Relaxed structures from a DFT study of interstitial H at the (111) twin boundary in MnP-type NiSi

They can include metastable forms and reference structures, such as a clean host or a free molecule. Learned potentials proposed many of the starting structures, and made any amorphous part.

A periodic cell (HNi120Si120), relaxed in r2SCAN with the first 42 atoms held:
241
Lattice="10.3848 6.2326 0 -7.9396 6.2326 0 0 0 25.4229" pbc="T T T"
Ni 0.103 1.314 0
Ni -0.793 5.013 0
Ni 5.316 5.013 0
Ni -1.729 7.547 0
Ni 4.38 7.547 0
Ni 3.484 11.246 0
Si -4.029 7.242 1.133
Si 2.079 7.241 1.133
Si 8.188 7.241 1.133
Ni 2.18 2.553 1.3
Si -0.035 3.245 1.3
Si -2.482 4.264 1.333
Si 3.626 4.264 1.333
Ni 0.349 8.785 1.3
Ni 6.457 8.785 1.3
Si -1.867 9.478 1.3
Si 4.241 9.478 1.3
Si 1.794 10.497 1.333
Ni -4.705 5.041 1.553
Ni 1.403 5.041 1.553
Ni 7.512 5.041 1.553
Si -6.441 6.582 1.653
Si -0.333 6.581 1.653
Si 5.776 6.581 1.653
Si -6.441 6.582 23.769
Si -0.333 6.581 23.769
Si 5.776 6.581 23.769
Ni -4.705 5.041 23.87
Ni 1.403 5.041 23.87
Ni 7.512 5.041 23.87
Ni 2.18 2.553 24.123
Si -0.035 3.245 24.123
Si -2.482 4.264 24.09
Si 3.626 4.264 24.09
Ni 0.349 8.785 24.123
Ni 6.457 8.785 24.123
Si -1.867 9.478 24.123
Si 4.241 9.478 24.123
Si 1.794 10.497 24.09
Si -4.029 7.242 24.29
Si 2.079 7.241 24.29
Si 8.188 7.241 24.29
Ni -2.554 6.248 2.485
Ni 3.554 6.247 2.485
Ni 9.663 6.248 2.487
Ni -1.695 2.526 2.757
Ni -3.527 8.76 2.756
Ni 2.581 8.76 2.756
Si 2.139 2.177 3.503
Si 0.307 8.409 3.502
Si 6.416 8.408 3.502
Ni 0.427 3.695 3.673
Ni -1.405 9.929 3.67
Ni 4.705 9.929 3.669
Si -4.288 5.481 3.808
Si 1.819 5.481 3.808
Si 7.928 5.481 3.809
Si -1.824 4.499 3.884
Si 4.284 4.499 3.886
Si 2.454 10.732 3.887
Ni -6.519 6.243 4
Ni -0.412 6.243 3.999
Ni 5.697 6.242 4
Si -2.134 7.769 4.246
Si 3.976 7.77 4.246
Si -0.302 1.535 4.25
Ni -4.388 7.48 4.988
Ni 1.72 7.481 4.987
Ni 7.829 7.48 4.99
Ni -3.538 3.741 5.238
Ni 2.568 3.741 5.242
Ni 0.738 9.974 5.239
Si 0.31 3.434 5.958
Si -1.523 9.668 5.954
Si 4.588 9.672 5.954
Ni -1.397 4.965 6.168
Ni 4.711 4.965 6.17
Ni 2.88 11.201 6.174
Si -6.112 6.736 6.314
Si -0.003 6.73 6.31
Si 6.106 6.731 6.312
Si -3.653 5.731 6.391
Si 2.457 5.734 6.39
Si 8.564 5.731 6.395
Ni -0.428 1.265 6.542
Ni -2.26 7.498 6.533
Ni 3.851 7.502 6.534
Si 2.146 9.031 6.744
Si -2.134 2.797 6.75
Si 3.972 2.796 6.751
Ni 1.712 2.492 7.473
Ni -0.115 8.721 7.457
Ni 5.994 8.725 7.46
Ni -5.378 4.987 7.719
Ni 0.734 4.984 7.716
Ni 6.843 4.983 7.717
Si -1.526 4.697 8.452
Si 4.588 4.698 8.456
Si 2.756 10.93 8.465
Ni -3.246 6.222 8.707
Ni 2.868 6.228 8.701
Ni 8.974 6.218 8.723
Si -0.006 1.739 8.829
Si -1.831 7.963 8.815
Si 4.279 7.978 8.819
Si -5.473 6.988 8.896
Si 0.636 6.984 8.89
Si 6.737 6.987 8.894
Ni -2.256 2.537 9.039
Ni 3.858 2.538 9.038
Ni 2.031 8.764 9.027
Si -3.968 4.054 9.199
Si 2.153 4.065 9.202
Si 0.311 10.264 9.195
Ni -0.127 3.721 9.947
Ni 5.979 3.7 9.946
Ni 4.142 9.945 9.965
Ni -7.197 6.227 10.239
Ni -1.097 6.214 10.209
Ni 5.003 6.228 10.21
Si 8.774 5.839 11.014
Si 2.785 5.904 11.049
Si -3.305 5.883 11.052
Ni 1.038 7.427 11.149
Ni -5.053 7.427 11.154
Ni 7.144 7.418 11.172
Si 0.689 2.041 11.367
Si -1.781 2.978 11.405
Si 4.329 2.987 11.412
Ni -3.99 3.667 11.4
Ni 2.131 3.713 11.413
Si -1.186 8.187 11.374
Si 4.924 8.203 11.38
Si 2.47 9.212 11.404
Ni 0.245 9.906 11.415
Si -5.684 5.219 11.578
Si 0.373 5.233 11.579
Si 6.407 5.199 11.6
H 0.032 0.091 11.893
Ni -1.015 1.194 12.7
Ni -1.932 4.904 12.715
Ni 4.164 4.915 12.723
Ni -2.87 7.446 12.716
Ni 3.233 7.454 12.714
Ni 2.281 11.132 12.726
Si -5.747 5.222 13.842
Si 0.36 5.221 13.843
Si 6.467 5.222 13.859
Si -1.802 2.977 14.012
Si 4.306 2.98 14.017
Ni -4.018 3.674 14.007
Ni 2.093 3.68 14.01
Si -1.186 8.196 14.05
Si 4.92 8.196 14.049
Si 2.47 9.204 14.026
Ni 0.255 9.909 14.021
Si 0.654 1.968 14.064
Ni -5.071 7.419 14.266
Ni 1.032 7.418 14.271
Ni 7.143 7.424 14.262
Si -3.334 5.876 14.367
Si 2.769 5.883 14.37
Si 8.863 5.882 14.396
Ni -7.222 6.209 15.204
Ni -1.115 6.21 15.201
Ni 4.989 6.213 15.206
Ni -0.14 3.698 15.466
Ni 5.967 3.699 15.474
Ni 4.137 9.934 15.467
Si -3.972 4.048 16.213
Si 2.136 4.05 16.216
Si 0.302 10.28 16.225
Ni -2.26 2.529 16.385
Ni 3.848 2.53 16.387
Ni 2.015 8.763 16.389
Si -5.485 6.979 16.524
Si 0.621 6.978 16.526
Si 6.73 6.979 16.522
Si -0.01 1.729 16.606
Si -1.842 7.959 16.604
Si 4.265 7.964 16.602
Ni -3.254 6.215 16.715
Ni 2.852 6.217 16.717
Ni 8.963 6.216 16.725
Si -1.531 4.689 16.962
Si 4.575 4.691 16.965
Si 2.747 10.921 16.965
Ni -5.381 4.98 17.703
Ni 0.726 4.979 17.704
Ni 6.831 4.982 17.708
Ni 1.709 2.487 17.957
Ni -0.125 8.718 17.96
Ni 5.985 8.719 17.956
Si -2.141 2.792 18.671
Si 3.967 2.792 18.673
Si 2.135 9.026 18.675
Ni -0.434 1.262 18.889
Ni -2.266 7.495 18.888
Ni 3.842 7.496 18.887
Si -3.659 5.728 19.029
Si 2.449 5.729 19.03
Si 8.556 5.728 19.034
Si -6.117 6.728 19.108
Si -0.011 6.727 19.11
Si 6.097 6.73 19.11
Ni -1.404 4.962 19.249
Ni 4.704 4.963 19.251
Ni 2.874 11.196 19.252
Si 0.304 3.432 19.466
Si -1.529 9.666 19.468
Si 4.581 9.666 19.466
Ni -3.545 3.738 20.182
Ni 2.563 3.739 20.183
Ni 0.732 9.97 20.184
Ni -4.394 7.477 20.434
Ni 1.713 7.477 20.433
Ni 7.822 7.478 20.434
Si -0.306 1.535 21.176
Si -2.138 7.768 21.176
Si 3.97 7.767 21.175
Ni -6.523 6.242 21.422
Ni -0.415 6.241 21.422
Ni 5.693 6.242 21.423
Si -1.827 4.497 21.535
Si 4.282 4.498 21.535
Si 2.45 10.73 21.536
Si -4.292 5.479 21.614
Si 1.816 5.479 21.615
Si 7.924 5.479 21.616
Ni 0.423 3.694 21.753
Ni -1.408 9.927 21.754
Ni 4.7 9.927 21.752
Si 2.136 2.175 21.921
Si 0.303 8.407 21.922
Si 6.412 8.408 21.921
Ni -1.698 2.526 22.667
Ni -3.53 8.759 22.667
Ni 2.578 8.759 22.667
Ni -2.556 6.246 22.936
Ni 3.553 6.246 22.936
Ni 9.661 6.246 22.936

A periodic cell (HNi120Si120), relaxed in r2SCAN with the first 42 atoms held:
241
Lattice="10.3848 6.2326 0 -7.9396 6.2326 0 0 0 25.4229" pbc="T T T"
Ni 0.103 1.314 0
Ni -0.793 5.013 0
Ni 5.316 5.013 0
Ni -1.729 7.547 0
Ni 4.38 7.547 0
Ni 3.484 11.246 0
Si -4.029 7.242 1.133
Si 2.079 7.241 1.133
Si 8.188 7.241 1.133
Ni 2.18 2.553 1.3
Si -0.035 3.245 1.3
Si -2.482 4.264 1.333
Si 3.626 4.264 1.333
Ni 0.349 8.785 1.3
Ni 6.457 8.785 1.3
Si -1.867 9.478 1.3
Si 4.241 9.478 1.3
Si 1.794 10.497 1.333
Ni -4.705 5.041 1.553
Ni 1.403 5.041 1.553
Ni 7.512 5.041 1.553
Si -6.441 6.582 1.653
Si -0.333 6.581 1.653
Si 5.776 6.581 1.653
Si -6.441 6.582 23.769
Si -0.333 6.581 23.769
Si 5.776 6.581 23.769
Ni -4.705 5.041 23.87
Ni 1.403 5.041 23.87
Ni 7.512 5.041 23.87
Ni 2.18 2.553 24.123
Si -0.035 3.245 24.123
Si -2.482 4.264 24.09
Si 3.626 4.264 24.09
Ni 0.349 8.785 24.123
Ni 6.457 8.785 24.123
Si -1.867 9.478 24.123
Si 4.241 9.478 24.123
Si 1.794 10.497 24.09
Si -4.029 7.242 24.29
Si 2.079 7.241 24.29
Si 8.188 7.241 24.29
Ni -2.558 6.245 2.486
Ni 3.55 6.245 2.486
Ni 9.66 6.246 2.486
Ni -1.7 2.526 2.755
Ni -3.532 8.758 2.756
Ni 2.577 8.759 2.756
Si 2.132 2.174 3.502
Si 0.299 8.405 3.5
Si 6.407 8.407 3.5
Ni 0.42 3.693 3.671
Ni -1.413 9.925 3.668
Ni 4.696 9.927 3.671
Si -4.296 5.479 3.808
Si 1.812 5.478 3.807
Si 7.92 5.479 3.805
Si -1.832 4.495 3.886
Si 4.276 4.496 3.888
Si 2.446 10.729 3.887
Ni -6.527 6.241 4.001
Ni -0.421 6.239 3.998
Ni 5.687 6.241 3.998
Si -0.31 1.533 4.247
Si -2.144 7.764 4.247
Si 3.965 7.766 4.249
Ni -4.401 7.474 4.992
Ni 1.708 7.476 4.988
Ni 7.816 7.476 4.986
Ni -3.552 3.736 5.237
Ni 2.556 3.737 5.241
Ni 0.724 9.968 5.235
Si 0.297 3.428 5.955
Si -1.539 9.663 5.952
Si 4.574 9.667 5.957
Ni -1.412 4.958 6.168
Ni 4.694 4.961 6.171
Ni 2.864 11.194 6.173
Si -6.125 6.726 6.317
Si -0.019 6.723 6.308
Si 6.088 6.73 6.309
Si -3.668 5.723 6.396
Si 2.441 5.728 6.392
Si 8.546 5.726 6.383
Ni -0.443 1.259 6.533
Ni -2.276 7.491 6.533
Ni 3.833 7.496 6.536
Si -2.15 2.789 6.746
Si 2.125 9.025 6.745
Si 3.957 2.789 6.751
Ni 1.697 2.481 7.47
Ni -0.137 8.712 7.458
Ni 5.975 8.718 7.465
Ni -5.394 4.978 7.723
Ni 0.716 4.974 7.713
Ni 6.818 4.978 7.707
Si -1.544 4.687 8.454
Si 4.565 4.688 8.458
Si 2.736 10.918 8.461
Ni -3.268 6.21 8.711
Ni 2.844 6.214 8.705
Ni 8.951 6.213 8.689
Si -0.02 1.719 8.821
Si -1.854 7.954 8.815
Si 4.255 7.966 8.821
Si -5.5 6.973 8.909
Si 0.607 6.97 8.89
Si 6.718 6.976 8.893
Ni -2.273 2.527 9.029
Ni 3.837 2.526 9.036
Ni 2.002 8.754 9.027
Si -3.987 4.044 9.21
Si 2.125 4.046 9.204
Si 0.289 10.276 9.184
Ni -0.151 3.693 9.945
Ni 5.956 3.693 9.946
Ni 4.121 9.933 9.967
Ni -7.241 6.204 10.235
Ni -1.129 6.202 10.218
Ni 4.98 6.212 10.217
Si 8.833 5.893 11.011
Si -3.352 5.875 11.059
Si 2.759 5.867 11.05
Ni 1.015 7.399 11.141
Ni -5.084 7.416 11.159
Ni 7.119 7.426 11.156
Si 0.634 1.959 11.376
Si -1.82 2.985 11.396
Si 4.294 2.976 11.408
Ni -4.033 3.675 11.415
Ni 2.079 3.668 11.409
Si -1.203 8.185 11.367
Si 4.908 8.195 11.371
Si 2.452 9.16 11.382
Ni 0.229 9.898 11.382
Si -5.769 5.221 11.608
Si 0.345 5.207 11.574
Si 6.451 5.215 11.568
Ni 2.226 11.095 12.591
Ni -1.065 1.215 12.692
Ni -1.941 4.909 12.701
Ni 4.165 4.908 12.7
Ni -2.878 7.449 12.712
Ni 3.238 7.425 12.707
Si 0.37 5.213 13.839
Si 6.45 5.211 13.829
Si -5.654 5.247 13.874
Si 0.657 1.958 14.045
Si -1.779 2.982 14.01
Si 4.323 2.992 14.017
Ni -3.985 3.669 14.027
Ni 2.103 3.673 14.014
Si -1.174 8.192 14.039
Si 4.932 8.2 14.037
Si 2.479 9.18 13.998
Ni 0.266 9.914 13.998
H 2.735 11.681 14.005
Ni -5.045 7.429 14.295
Ni 1.042 7.407 14.268
Ni 7.154 7.419 14.259
Si -3.281 5.89 14.385
Si 2.785 5.872 14.37
Si 8.871 5.885 14.362
Ni -1.083 6.215 15.214
Ni 5.012 6.223 15.202
Ni -7.131 6.234 15.298
Ni -0.119 3.699 15.467
Ni 5.994 3.703 15.471
Ni 4.173 9.931 15.473
Si -3.948 4.055 16.229
Si 2.159 4.051 16.218
Si 0.328 10.29 16.204
Ni -2.24 2.535 16.384
Ni 3.883 2.545 16.395
Ni 2.041 8.772 16.377
Si 0.649 6.985 16.531
Si 6.752 6.983 16.524
Si 0.014 1.75 16.628
Si -5.433 7.011 16.585
Si -1.811 7.968 16.605
Si 4.287 7.962 16.606
Ni -3.221 6.223 16.727
Ni 2.875 6.22 16.715
Ni 8.989 6.221 16.698
Si -1.505 4.689 16.965
Si 4.603 4.701 16.965
Si 2.765 10.914 16.98
Ni -5.36 4.986 17.715
Ni 0.748 4.983 17.706
Ni 6.858 4.983 17.701
Ni 1.733 2.507 17.981
Ni -0.099 8.727 17.957
Ni 6.002 8.722 17.96
Si -2.125 2.797 18.673
Si 3.991 2.803 18.683
Si 2.155 9.025 18.673
Ni -0.419 1.268 18.894
Ni -2.245 7.502 18.891
Ni 3.861 7.496 18.891
Si -3.641 5.737 19.038
Si 2.469 5.731 19.032
Si 8.579 5.731 19.025
Si -6.103 6.736 19.124
Si 0.008 6.733 19.108
Si 6.119 6.729 19.107
Ni -1.388 4.968 19.251
Ni 4.725 4.968 19.255
Ni 2.892 11.197 19.259
Si 0.316 3.442 19.477
Si -1.507 9.67 19.468
Si 4.597 9.665 19.471
Ni -3.531 3.742 20.183
Ni 2.579 3.744 20.19
Ni 0.749 9.974 20.182
Ni -4.377 7.482 20.444
Ni 1.728 7.479 20.435
Ni 7.836 7.479 20.434
Si -0.296 1.538 21.181
Si -2.124 7.773 21.179
Si 3.981 7.768 21.179
Ni -6.513 6.243 21.427
Ni -0.405 6.243 21.422
Ni 5.705 6.243 21.422
Si -1.817 4.501 21.537
Si 4.293 4.502 21.54
Si 2.459 10.732 21.54
Si -4.283 5.479 21.617
Si 1.826 5.481 21.617
Si 7.935 5.48 21.613
Ni 0.432 3.697 21.76
Ni -1.397 9.93 21.755
Ni 4.709 9.928 21.756
Si 2.144 2.177 21.923
Si 0.314 8.409 21.92
Si 6.422 8.409 21.92
Ni -1.694 2.528 22.667
Ni -3.524 8.761 22.667
Ni 2.584 8.759 22.667
Ni -2.551 6.249 22.937
Ni 3.558 6.249 22.94
Ni 9.665 6.248 22.938

A periodic cell (HNi120Si120), relaxed in r2SCAN with the first 42 atoms held:
241
Lattice="10.3848 6.2326 0 -7.9396 6.2326 0 0 0 25.4229" pbc="T T T"
Ni 0.103 1.314 0
Ni -0.793 5.013 0
Ni 5.316 5.013 0
Ni -1.729 7.547 0
Ni 4.38 7.547 0
Ni 3.484 11.246 0
Si -4.029 7.242 1.133
Si 2.079 7.241 1.133
Si 8.188 7.241 1.133
Ni 2.18 2.553 1.3
Si -0.035 3.245 1.3
Si -2.482 4.264 1.333
Si 3.626 4.264 1.333
Ni 0.349 8.785 1.3
Ni 6.457 8.785 1.3
Si -1.867 9.478 1.3
Si 4.241 9.478 1.3
Si 1.794 10.497 1.333
Ni -4.705 5.041 1.553
Ni 1.403 5.041 1.553
Ni 7.512 5.041 1.553
Si -6.441 6.582 1.653
Si -0.333 6.581 1.653
Si 5.776 6.581 1.653
Si -6.441 6.582 23.769
Si -0.333 6.581 23.769
Si 5.776 6.581 23.769
Ni -4.705 5.041 23.87
Ni 1.403 5.041 23.87
Ni 7.512 5.041 23.87
Ni 2.18 2.553 24.123
Si -0.035 3.245 24.123
Si -2.482 4.264 24.09
Si 3.626 4.264 24.09
Ni 0.349 8.785 24.123
Ni 6.457 8.785 24.123
Si -1.867 9.478 24.123
Si 4.241 9.478 24.123
Si 1.794 10.497 24.09
Si -4.029 7.242 24.29
Si 2.079 7.241 24.29
Si 8.188 7.241 24.29
Ni -2.555 6.247 2.486
Ni 3.555 6.248 2.483
Ni 9.663 6.247 2.483
Ni -1.697 2.527 2.755
Ni -3.527 8.76 2.755
Ni 2.581 8.758 2.755
Si 2.138 2.176 3.5
Si 0.306 8.407 3.5
Si 6.415 8.409 3.502
Ni 0.426 3.696 3.665
Ni -1.404 9.928 3.668
Ni 4.703 9.927 3.669
Si -4.289 5.479 3.807
Si 1.819 5.481 3.806
Si 7.928 5.481 3.807
Si -1.825 4.498 3.885
Si 4.285 4.5 3.884
Si 2.452 10.73 3.882
Ni -6.521 6.242 3.996
Ni -0.413 6.242 3.998
Ni 5.696 6.243 4
Si -0.303 1.536 4.24
Si -2.133 7.769 4.247
Si 3.974 7.767 4.246
Ni -4.388 7.479 4.983
Ni 1.719 7.479 4.987
Ni 7.826 7.479 4.989
Ni -3.541 3.74 5.24
Ni 2.567 3.741 5.234
Ni 0.738 9.971 5.235
Si 0.306 3.437 5.947
Si -1.52 9.671 5.954
Si 4.586 9.662 5.954
Ni -1.4 4.965 6.168
Ni 4.711 4.968 6.169
Ni 2.878 11.193 6.163
Si -6.113 6.727 6.302
Si -0.007 6.731 6.31
Si 6.106 6.731 6.316
Si -3.652 5.732 6.391
Si 2.454 5.731 6.389
Si 8.562 5.726 6.39
Ni -0.431 1.263 6.522
Ni -2.261 7.5 6.535
Ni 3.849 7.495 6.535
Si -2.137 2.795 6.749
Si 3.977 2.8 6.735
Si 2.142 9.025 6.745
Ni 1.715 2.492 7.448
Ni -0.116 8.722 7.461
Ni 5.99 8.72 7.465
Ni -5.375 4.977 7.709
Ni 0.729 4.983 7.712
Ni 6.841 4.983 7.719
Si 2.75 10.913 8.447
Si -1.529 4.696 8.454
Si 4.586 4.695 8.457
Ni -3.249 6.224 8.711
Ni 2.864 6.22 8.703
Ni 8.97 6.215 8.704
Si -0.01 1.736 8.789
Si -1.829 7.966 8.818
Si 4.278 7.962 8.823
Si -5.478 6.985 8.854
Si 0.633 6.981 8.89
Si 6.741 6.98 8.904
Ni -2.254 2.535 9.036
Ni 3.865 2.533 9.013
Ni 2.027 8.762 9.031
Si -3.968 4.052 9.205
Si 2.15 4.052 9.184
Si 0.313 10.282 9.206
Ni -0.133 3.708 9.947
Ni 5.98 3.705 9.949
Ni 4.145 9.934 9.953
Ni -7.2 6.197 10.181
Ni -1.105 6.218 10.21
Ni 5.004 6.213 10.226
Si 2.781 5.877 11.049
Si -3.322 5.876 11.056
Si 8.899 5.879 11.057
Ni -5.048 7.411 11.081
Ni 1.047 7.421 11.145
Ni 7.161 7.42 11.163
Si 0.614 1.935 11.282
Si -1.792 2.987 11.412
Si 4.323 2.981 11.393
Ni -4.009 3.677 11.41
Ni 2.079 3.67 11.392
Si -1.179 8.196 11.377
Si 4.934 8.197 11.378
Si 2.486 9.211 11.41
Ni 0.269 9.908 11.41
Si -5.742 5.226 11.577
Si 0.354 5.239 11.577
Si 6.48 5.22 11.579
Ni -1.001 1.223 12.712
H 1.802 2.79 12.711
Ni -1.936 4.916 12.71
Ni 4.171 4.905 12.71
Ni 3.246 7.44 12.711
Ni -2.882 7.451 12.711
Ni 2.342 11.138 12.71
Si -5.742 5.226 13.846
Si 0.355 5.239 13.845
Si 6.48 5.22 13.844
Si -1.792 2.988 14.011
Si 4.323 2.981 14.029
Ni -4.009 3.676 14.012
Ni 2.079 3.669 14.03
Si -1.179 8.194 14.045
Si 4.934 8.196 14.045
Si 2.486 9.212 14.012
Ni 0.268 9.906 14.012
Si 0.615 1.934 14.14
Ni -5.048 7.41 14.342
Ni 1.048 7.42 14.279
Ni 7.162 7.42 14.26
Si -3.322 5.875 14.366
Si 2.781 5.876 14.374
Si 8.899 5.878 14.365
Ni -7.2 6.196 15.242
Ni -1.105 6.217 15.214
Ni 5.004 6.213 15.198
Ni -0.132 3.707 15.476
Ni 5.98 3.704 15.474
Ni 4.146 9.933 15.47
Si -3.967 4.052 16.217
Si 2.15 4.051 16.238
Si 0.313 10.282 16.216
Ni -2.254 2.535 16.385
Ni 3.865 2.533 16.408
Ni 2.027 8.762 16.39
Si 0.633 6.981 16.533
Si 6.741 6.981 16.518
Si -0.01 1.735 16.634
Si -5.478 6.985 16.568
Si -1.829 7.965 16.606
Si 4.278 7.962 16.6
Ni -3.249 6.223 16.712
Ni 2.864 6.22 16.72
Ni 8.969 6.214 16.719
Si -1.529 4.695 16.968
Si 4.587 4.694 16.965
Si 2.75 10.912 16.975
Ni -5.374 4.977 17.714
Ni 0.729 4.983 17.71
Ni 6.841 4.983 17.703
Ni 1.715 2.492 17.975
Ni -0.116 8.722 17.962
Ni 5.99 8.719 17.958
Si -2.136 2.794 18.673
Si 3.977 2.8 18.687
Si 2.142 9.025 18.677
Ni -0.431 1.262 18.901
Ni -2.261 7.499 18.889
Ni 3.849 7.495 18.888
Si -3.651 5.732 19.031
Si 2.454 5.731 19.034
Si 8.563 5.727 19.032
Si -6.113 6.727 19.12
Si -0.007 6.731 19.113
Si 6.106 6.73 19.107
Ni -1.4 4.964 19.254
Ni 4.711 4.968 19.253
Ni 2.878 11.193 19.259
Si 0.306 3.437 19.477
Si -1.52 9.671 19.469
Si 4.585 9.662 19.47
Ni -3.541 3.74 20.182
Ni 2.567 3.741 20.189
Ni 0.738 9.971 20.187
Ni -4.388 7.478 20.44
Ni 1.718 7.478 20.436
Ni 7.826 7.478 20.434
Si -0.303 1.537 21.183
Si -2.133 7.77 21.177
Si 3.974 7.767 21.177
Ni -6.52 6.241 21.426
Ni -0.413 6.242 21.424
Ni 5.697 6.243 21.422
Si -1.825 4.498 21.537
Si 4.286 4.5 21.538
Si 2.453 10.73 21.54
Si -4.289 5.478 21.617
Si 1.82 5.481 21.617
Si 7.928 5.48 21.616
Ni 0.426 3.696 21.76
Ni -1.404 9.928 21.756
Ni 4.703 9.927 21.755
Si 2.138 2.176 21.923
Si 0.306 8.407 21.923
Si 6.415 8.408 21.921
Ni -1.698 2.527 22.668
Ni -3.528 8.76 22.667
Ni 2.58 8.758 22.668
Ni -2.555 6.247 22.937
Ni 3.555 6.247 22.939
Ni 9.663 6.247 22.939
